Relaxed structures: amorphous W50B39Ta11

A learned potential made each cell by melting and quenching, and DFT then relaxed it at 0 K.

A cell of the glass, with its volume free (39 B, 11 Ta and 50 W atoms), relaxed in r2SCAN:
100
Lattice="10.7596 0 0 0 10.7596 0 0 0 10.7596" pbc="T T T"
Ta 3.608 4.78 0.138
B 4.209 2.397 0.575
W 5.912 0.703 0.691
B 4.371 9.699 0.762
W 2.879 0.636 0.89
B 1.424 2.4 0.912
W 4.178 7.411 1.018
W 0.627 9.679 1.144
W 9.679 5.924 1.163
B 1.909 7.814 1.214
B 7.713 2.325 1.346
W 6.522 9.041 1.521
Ta 10.084 3.167 1.634
B 2.88 9.243 1.551
W 9.127 0.524 1.699
B 8.021 4.158 1.743
Ta 5.783 3.519 1.796
W 9.013 8.3 1.827
Ta 6.776 6.149 2.048
W 1.606 5.719 2.137
B 4.469 1.598 2.228
B 0.338 7.696 2.208
W 2.785 3.198 2.313
W 0.917 1.202 2.841
B 2.224 10.25 2.847
B 10.533 4.978 2.935
B 5.317 7.784 3.004
W 4.529 10.027 3.051
Ta 6.765 0.972 3.174
B 8.359 10.025 3.154
Ta 4.211 5.603 3.286
B 8.341 6.771 3.47
W 2.221 8.093 3.459
B 9.743 1.932 3.66
W 8.567 4.502 3.719
W 10.562 9.596 3.851
B 6.031 4.418 4.015
W 4.609 2.514 4.287
Ta 7.169 8.661 4.292
B 2.28 2.169 4.369
Ta 10.347 6.773 4.416
W 0.539 3.721 4.473
B 2.851 3.951 4.502
B 9.23 2.756 5.051
W 4.498 7.816 5.086
W 8.539 0.567 5.157
W 2.189 6.035 5.195
W 2.634 10.371 5.166
W 6.954 6.076 5.254
W 6.965 3.023 5.501
B 1.031 8.401 5.511
W 0.437 1.226 5.643
W 5.603 10.694 5.635
Ta 4.533 4.707 6.066
B 0.587 5.002 6.309
W 9.17 4.641 6.396
W 9.533 8.909 6.431
B 5.027 2.052 6.466
W 2.753 2.62 6.536
B 9.042 2.328 6.73
B 5.286 6.635 6.881
B 8.511 6.648 6.924
B 3.487 6.728 6.897
B 7.63 10.17 6.881
W 6.8 8.108 7.24
W 0.252 6.987 7.31
W 4.08 8.896 7.378
W 1.455 9.652 7.474
W 7.047 1.492 7.585
W 0.279 3.174 7.807
B 6.053 10.205 7.822
Ta 9.831 0.377 7.894
B 1.51 1.22 7.906
W 4.033 0.723 7.993
W 6.594 4.958 8.006
W 2.246 5.087 8.046
B 2.391 7.521 8.133
B 8.586 3.317 8.249
B 8.714 7.657 8.317
B 4.265 4.19 8.442
W 9.551 5.5 9.032
W 4.497 6.601 8.997
W 7.894 9.76 9.204
B 6.062 0.579 9.303
B 2.141 0.358 9.37
W 2.806 2.574 9.502
B 0.631 10.136 9.639
W 5.634 2.883 9.669
B 9.726 3.213 9.675
W 5.386 9.143 9.716
W 10.147 8.28 9.777
W 8.269 1.574 10.037
W 2.677 9.016 9.959
W 0.335 1.496 10.163
W 1.523 6.663 10.153
Ta 7.293 7.074 10.15
B 9.759 10.487 10.345
W 0.844 4.24 10.381
W 7.796 4.225 10.457
B 5.824 5.242 10.499

A cell of the glass, with its volume free (39 B, 11 Ta and 50 W atoms), relaxed in r2SCAN:
100
Lattice="10.7415 0 0 0 10.7415 0 0 0 10.7415" pbc="T T T"
B 9.505 1.033 0.025
W 9.258 9.456 0.061
B 9.708 4.632 0.32
Ta 10.608 6.867 0.315
W 0.784 2.007 0.384
W 6.538 8.46 0.385
Ta 7.113 0.788 0.529
B 2.119 5.964 0.938
Ta 4.707 6.205 0.927
B 8.42 7.367 0.869
B 2.894 1.374 0.99
Ta 3.28 3.712 1.021
B 4.551 9.411 0.96
W 2.502 8.318 1.303
B 4.636 1.538 1.441
W 8.69 3.003 1.389
B 1.556 0.096 1.534
B 0.28 9.087 1.469
W 6.018 3.353 1.771
B 6.95 6.82 1.819
W 9.847 0.412 2.12
W 0.722 4.45 2.075
B 10.607 2.481 2.211
W 8.846 5.609 2.469
B 5.722 0.796 2.605
W 3.561 10.526 2.623
W 7.255 9.92 2.651
W 0.836 7.174 2.848
W 5.093 8.226 2.95
W 9.296 8.284 2.857
W 1.666 1.843 3.12
B 4.595 4.388 3.19
B 2.839 3.804 3.254
B 7.659 3.857 3.306
W 3.094 6.015 3.331
W 1.017 9.773 3.522
B 2.847 8.406 3.617
W 4.359 2.206 3.726
W 7.344 1.676 3.839
Ta 6.238 5.971 3.842
W 9.757 3.011 4.025
B 6.078 3.652 4.175
W 9.442 0.08 4.622
W 10.677 5.661 4.63
B 8.49 6.545 4.627
W 5.227 10.4 4.889
B 2.878 9.985 5.006
W 1.691 3.701 5.112
B 3.893 8.435 5.077
W 7.753 8.72 5.051
B 5.55 7.955 5.236
B 0.512 1.745 5.312
B 2.52 5.783 5.437
B 10.169 8.879 5.419
W 7.958 4.319 5.54
Ta 1.626 7.868 5.587
Ta 4.372 4.378 5.783
B 7.313 0.24 5.988
Ta 3.093 1.469 6.14
W 6.061 2.201 6.073
B 10.25 4.132 6.146
W 0.857 10.547 6.278
W 9.138 1.776 6.529
W 6.916 6.571 6.577
W 9.66 7.054 6.558
W 4.151 6.854 6.714
B 2.707 3.529 7.234
W 6.266 9.226 7.214
W 3.491 9.486 7.23
W 1.406 5.491 7.285
B 7.767 3.059 7.441
W 8.95 9.884 7.42
W 0.597 2.728 7.516
B 4.36 2.79 7.68
B 2.137 0.352 8.014
W 9.227 4.873 8.04
B 3.937 0.728 8.267
W 6.897 1.144 8.292
W 6.206 4.091 8.342
W 0.52 8.595 8.378
B 7.245 5.882 8.625
B 10.648 6.486 8.721
W 0.067 0.537 8.926
W 3.688 4.735 8.936
W 5.403 7.101 9.009
Ta 8.448 7.582 9.063
W 2.496 2.291 9.152
B 7.478 9.809 9.285
B 8.656 0.426 9.368
W 8.962 2.762 9.463
Ta 2.42 7.168 9.467
W 5.249 10.037 9.465
W 0.937 4.564 9.911
W 4.874 2.038 9.988
Ta 2.713 10.363 10.16
B 6.884 3.137 10.402
B 5.369 4.249 10.514
B 4.216 8.274 10.477
B 0.84 8.975 10.516
W 7.451 5.417 10.719

A cell of the glass, with its volume free (39 B, 11 Ta and 50 W atoms), relaxed in r2SCAN:
100
Lattice="10.7694 0 0 0 10.7694 0 0 0 10.7694" pbc="T T T"
W 10.729 0.24 0.027
Ta 7.697 2.25 0.016
B 2.523 7.349 0.05
B 10.223 6.542 0.337
W 4.395 6.118 0.428
W 7.78 6.417 0.394
W 8.12 10.503 0.462
W 3.543 9.187 0.843
Ta 9.555 4.338 1.009
W 0.794 8.372 1.037
W 1.419 5.686 1.238
B 5.324 2.324 1.258
B 7.759 8.486 1.345
W 3.358 3.418 1.429
B 1.521 1.774 1.466
Ta 6.447 4.25 1.847
B 2.81 7.357 1.916
B 10.03 10.012 1.941
B 0.889 3.493 1.97
B 4.564 7.687 2.049
B 8.254 2.849 2.051
W 5.85 9.605 2.14
W 3.898 0.856 2.312
W 9.478 7.111 2.498
W 6.795 1.312 2.644
Ta 10.002 1.55 2.623
W 6.513 7.006 2.621
W 1.465 10.434 2.602
B 2.097 4.473 3.055
W 4.027 5.723 3.121
B 10.591 9.001 3.31
W 8.231 9.595 3.319
W 1.858 2.31 3.643
W 10.608 4.564 3.682
B 8.386 5.38 3.761
Ta 1.296 7.03 3.84
W 3.651 8.655 3.866
W 8.241 3.122 4.171
B 2.967 0.118 4.307
W 4.125 3.297 4.29
B 6.175 8.852 4.275
B 6.168 2.426 4.554
B 0.602 0.932 4.726
W 6.244 4.859 4.681
B 9.739 6.334 4.675
Ta 5.232 0.225 4.813
W 7.643 7.213 4.934
B 3.494 6.637 4.98
W 2.16 4.775 5.316
W 1.248 9.674 5.27
W 9.325 0.533 5.439
B 7.198 1.413 5.525
W 9.817 8.4 5.474
Ta 0.041 2.927 5.87
B 3.452 9.784 5.988
W 5.164 7.952 6.114
W 7.301 9.702 6.147
W 2.68 1.322 6.189
W 8.631 4.828 6.236
B 8.485 2.424 6.306
B 6.544 6.123 6.52
W 2.421 7.569 6.548
B 0.537 0.636 6.556
W 0.097 6.036 6.631
W 5.44 2.576 6.712
B 3.362 3.408 6.668
W 4.375 5.362 6.757
B 6.46 4.48 7.005
B 0.55 8.454 7.233
W 7.936 7.527 7.679
W 7.551 0.977 7.789
Ta 4.907 10.574 7.779
B 10.267 3.924 7.904
B 9.999 7.7 8.013
Ta 9.803 10.071 7.98
W 1.858 4.612 8.098
B 5.998 8.52 8.083
Ta 2.042 10.125 8.139
W 0.513 1.834 8.406
W 7.89 3.439 8.357
B 7.397 9.552 8.64
W 3.389 2.336 8.719
B 5.719 1.831 8.809
W 6.273 5.884 8.812
W 3.882 7.67 8.803
B 4.036 5.263 9.006
W 9.466 5.668 9.076
W 0.987 7.348 9.196
B 9.247 1.352 9.276
B 9.806 3.168 9.62
B 3.995 9.805 9.619
B 2.565 5.935 9.792
W 5.298 3.623 10.097
B 3.077 4.253 10.123
W 9.234 8.385 10.143
B 7.388 4.498 10.313
Ta 6.096 8.495 10.342
W 1.093 3.188 10.517
W 2.53 0.634 10.58
W 5.392 0.608 10.63

A cell of the glass, with its volume free (39 B, 11 Ta and 50 W atoms), relaxed in r2SCAN:
100
Lattice="10.7534 0 0 0 10.7534 0 0 0 10.7534" pbc="T T T"
W 6.551 3.938 0.137
W 9.217 4.733 0.065
Ta 7.353 6.761 0.155
Ta 2.485 7.544 0.194
Ta 4.163 9.956 0.378
W 10.293 7.318 0.525
B 10.582 0.993 0.769
W 8.469 1.805 0.779
W 9.393 9.85 0.821
W 6.831 9.787 0.908
B 5.105 8.003 0.981
W 1.446 10.16 0.968
B 3.188 1.048 1.155
W 4.038 3.155 1.185
W 4.601 5.862 1.192
B 4.966 0.904 1.536
Ta 1.229 5.007 1.563
B 8.418 8.001 1.773
W 1.427 2.161 1.908
B 10.01 3.611 1.852
B 8.168 3.822 1.932
B 2.841 6.506 2.437
B 7.826 0.496 2.547
W 6.368 2.275 2.471
W 1.191 8.037 2.631
W 9.226 5.865 2.73
W 6.438 7.56 2.686
B 9.835 8.061 2.697
W 6.371 4.876 2.775
W 3.798 8.433 2.856
W 10.012 0.82 3.041
W 3.392 0.565 3.245
B 1.255 10.508 3.269
W 5.816 10.362 3.48
W 8.333 9.339 3.589
B 10.64 9.608 3.843
Ta 3.383 3.437 3.921
Ta 0.174 3.763 4.027
B 5.256 1.745 4.239
W 1.854 5.927 4.336
W 4.499 6.156 4.326
W 8.307 3.576 4.43
B 5.528 8.311 4.565
W 7.526 1.05 4.924
B 9.797 1.794 4.877
B 4.187 9.537 4.898
B 9.393 5.547 4.982
W 7.21 6.491 5.001
W 10.241 7.669 4.98
Ta 1.391 1.503 5.131
W 1.877 9.224 5.073
W 5.816 3.65 5.244
B 1.778 3.908 5.657
W 4.294 1.009 5.934
W 9.946 10.433 5.915
B 1.435 7.183 6.17
W 7.65 8.905 6.165
B 3.116 2.983 6.352
B 5.425 5.604 6.405
B 3.491 9.651 6.5
B 7.54 2.619 6.565
W 0.188 5.308 6.641
B 8.885 6.856 6.58
W 4.827 7.86 6.576
W 3.038 5.446 6.803
W 9.864 2.32 6.937
W 8.343 4.678 6.865
B 0.559 8.614 6.879
B 9.588 8.34 7.305
W 1.631 10.701 7.435
Ta 7.021 0.591 7.643
B 3.144 1.758 7.684
W 1.401 3.114 7.843
W 6.061 3.886 7.938
W 6.919 6.771 7.871
W 2.521 8.014 7.94
B 6.223 9.111 7.928
B 4.895 1.775 8.076
B 4.811 5.888 8.149
W 4.253 10.378 8.37
B 10.026 4.176 8.479
W 9.44 6.474 8.746
W 8.191 2.707 8.972
Ta 3.794 3.794 9.122
W 0.244 8.676 9.124
Ta 10.096 0.482 9.174
B 7.623 5.047 9.177
B 3.341 6.189 9.169
W 8.155 8.984 9.161
W 1.107 5.485 9.38
W 5.061 7.848 9.525
B 6.168 10.037 9.512
B 5.836 5.583 9.562
B 2.313 9.725 9.596
B 7.779 0.409 9.883
W 2.539 1.369 9.87
W 5.698 1.494 10.197
Ta 0.1 2.87 10.288
B 2.157 3.575 10.719
B 2.911 5.179 10.687

A cell of the glass, with its volume free (39 B, 11 Ta and 50 W atoms), relaxed in r2SCAN:
100
Lattice="10.7906 0 0 0 10.7906 0 0 0 10.7906" pbc="T T T"
W 4.993 7.855 0.13
Ta 8.938 4.295 0.217
W 0.024 9.002 0.305
W 2.389 7.017 0.627
Ta 10.348 1.333 0.695
W 0.674 4.007 1.08
B 4.848 4.217 1.051
B 4.118 1.398 1.224
B 8.428 6.221 1.332
W 8.022 8.408 1.294
B 3.888 5.52 1.493
B 3.399 9.086 1.507
B 9.41 10.138 1.467
W 6.164 2.49 1.599
W 5.271 10.308 1.69
W 2.242 0.326 1.849
W 6.391 5.602 1.819
W 10.562 6.474 1.774
W 2.983 3.224 1.867
B 8.605 4.883 2.416
W 7.823 0.229 2.554
B 0.824 2.102 2.646
W 1.536 8.502 2.62
B 9.98 8.627 2.639
W 9.077 2.588 2.678
W 4.404 7.419 2.74
Ta 2.058 5.794 3.085
W 10.56 10.756 3.289
W 4.309 1.649 3.57
W 4.585 4.635 3.595
W 8.543 6.861 3.684
W 6.668 8.751 3.735
B 6.804 1.847 3.778
B 6.218 6.44 3.911
B 5.942 0.135 3.99
W 3.749 9.745 3.963
W 7.235 4.124 4.137
W 10.114 4.503 4.139
B 0.042 2.228 4.198
B 9.213 9.102 4.194
W 2.042 3.31 4.443
B 2.653 7.776 4.454
B 1.505 9.416 4.561
B 1.056 5.225 4.906
W 7.99 0.161 5.182
W 0.355 7.36 5.186
W 1.885 0.778 5.355
W 4.788 7.37 5.439
B 3.939 3.814 5.64
B 5.569 4.308 5.639
B 3.635 2.072 5.723
W 2.783 5.881 5.836
B 9.329 6.202 5.806
W 5.896 1.774 5.885
B 8.912 4.434 6.038
W 7.033 6.163 6.043
W 5.457 9.834 6.024
W 10.6 10.029 5.954
W 10.426 2.178 6.418
Ta 8.537 8.397 6.374
W 2.698 9.02 6.457
B 7.923 1.632 6.848
W 0.263 4.928 6.87
W 7.112 3.724 7.145
B 9.05 0.447 7.154
W 2.493 3.26 7.304
B 1.418 6.842 7.31
B 1.568 10.591 7.499
W 3.813 0.791 7.626
W 4.585 4.968 7.587
B 9.282 3.686 7.669
B 1.39 1.468 7.852
B 2.224 5.421 8.002
W 6.139 7.818 7.99
W 0.472 8.62 8.04
B 4.383 9.356 8.022
B 5.805 2.159 8.19
Ta 6.847 10.582 8.157
B 6.599 5.632 8.283
Ta 8.892 5.894 8.264
W 3.348 7.358 8.543
B 4.184 2.867 8.79
Ta 10.59 0.298 8.885
W 0.203 3.231 9.131
Ta 8.263 2.19 9.159
W 8.931 8.497 9.186
B 5.174 6.189 9.332
Ta 0.572 6.145 9.647
B 1.685 8.18 9.792
Ta 6.131 3.988 9.87
W 2.453 1.844 10.042
B 6.874 8.816 9.959
W 5.224 1.261 10.097
Ta 3.196 4.629 10.067
W 3.189 9.775 10.052
B 5.585 9.905 10.223
W 7.179 6.561 10.254
B 1.297 0.102 10.71
B 9.366 6.81 10.707
W 7.754 10.772 10.757

A cell of the glass, with its volume free (39 B, 11 Ta and 50 W atoms), relaxed in r2SCAN:
100
Lattice="10.7565 0 0 0 10.7565 0 0 0 10.7565" pbc="T T T"
B 4.645 0.384 0.258
W 4.343 4.568 0.327
W 2.165 10.498 0.253
W 0.517 2.095 0.357
B 0.921 8.363 0.443
W 8.608 3.833 0.567
W 5.121 7.336 0.564
W 6.456 1.85 0.754
B 8.555 9.392 1.169
B 10.584 4.322 1.393
W 2.034 4.383 1.44
Ta 3.396 2.04 1.607
Ta 6.181 9.886 1.558
W 8.951 0.851 1.701
W 0.551 6.616 1.746
W 2.931 8.443 1.71
B 0.414 0.474 1.808
W 6.437 4.901 1.922
Ta 8.009 7.206 1.854
B 3.725 10.574 1.941
B 4.378 5.934 2.255
W 10.623 9.146 2.32
B 7.636 2.829 2.534
B 4.099 4.213 2.607
B 7.052 0.968 2.846
Ta 0.277 2.563 2.971
B 0.543 4.903 3.071
W 9.097 4.541 3.312
W 5.369 7.705 3.342
B 4.193 9.694 3.392
W 1.905 0.09 3.488
B 10.295 0.418 3.533
B 4.081 0.801 3.549
W 8.095 9.517 3.506
W 5.587 2.487 3.605
W 2.537 5.854 3.588
B 7.011 4.262 3.841
W 2.975 3.065 4.208
W 10.3 6.914 4.239
W 8.494 1.579 4.448
Ta 1.907 8.307 4.401
W 5.111 5.147 4.495
W 6.026 0.029 4.687
W 7.592 6.471 4.721
B 3.813 7.049 5.005
B 9.626 3.302 5.101
W 0.703 4.449 5.204
W 9.98 9.802 5.275
Ta 0.656 1.704 5.54
B 5.54 7.258 5.545
B 9.325 5.083 5.691
W 7.421 3.761 5.806
W 4.169 9.154 5.812
W 3.674 1.115 5.913
B 9.23 7.725 6.034
B 0.351 8.045 6.141
W 2.903 5.371 6.273
W 7.082 8.664 6.345
B 2.413 3.09 6.409
W 1.555 10.201 6.507
W 4.718 3.335 6.737
B 4.119 7.204 6.719
W 7.717 0.779 6.927
B 5.566 10.451 7.04
W 5.748 5.724 7.267
W 9.713 3.383 7.377
B 1.227 3.932 7.41
Ta 0.159 6.053 7.401
W 8.253 6.169 7.524
B 5.322 1.355 7.621
W 10.258 0.554 7.812
Ta 2.22 8.09 7.785
W 9.89 8.703 7.972
B 3.681 6.478 8.147
W 2.048 1.89 8.314
Ta 7.04 3.116 8.411
W 5.263 8.169 8.442
W 3.643 10.463 8.563
W 2.966 4.523 8.755
B 1.18 10.044 8.783
B 8.5 10.322 8.893
B 0.02 2.258 8.991
B 5.254 4.334 9.058
B 9.047 4.8 9.148
W 6.342 0.143 9.221
B 4.707 6.053 9.422
B 0.793 8.399 9.497
W 4.488 2.225 9.63
W 8.836 1.684 9.736
W 0.431 4.3 9.687
Ta 7 5.818 9.939
W 7.649 8.506 9.945
Ta 9.891 6.87 10.134
B 3.536 8.637 10.076
W 2.361 6.736 10.236
B 5.11 9.382 10.334
B 2.516 3.02 10.391
B 6.286 3.756 10.513
W 10.279 10.084 10.476
B 7.982 10.608 10.719
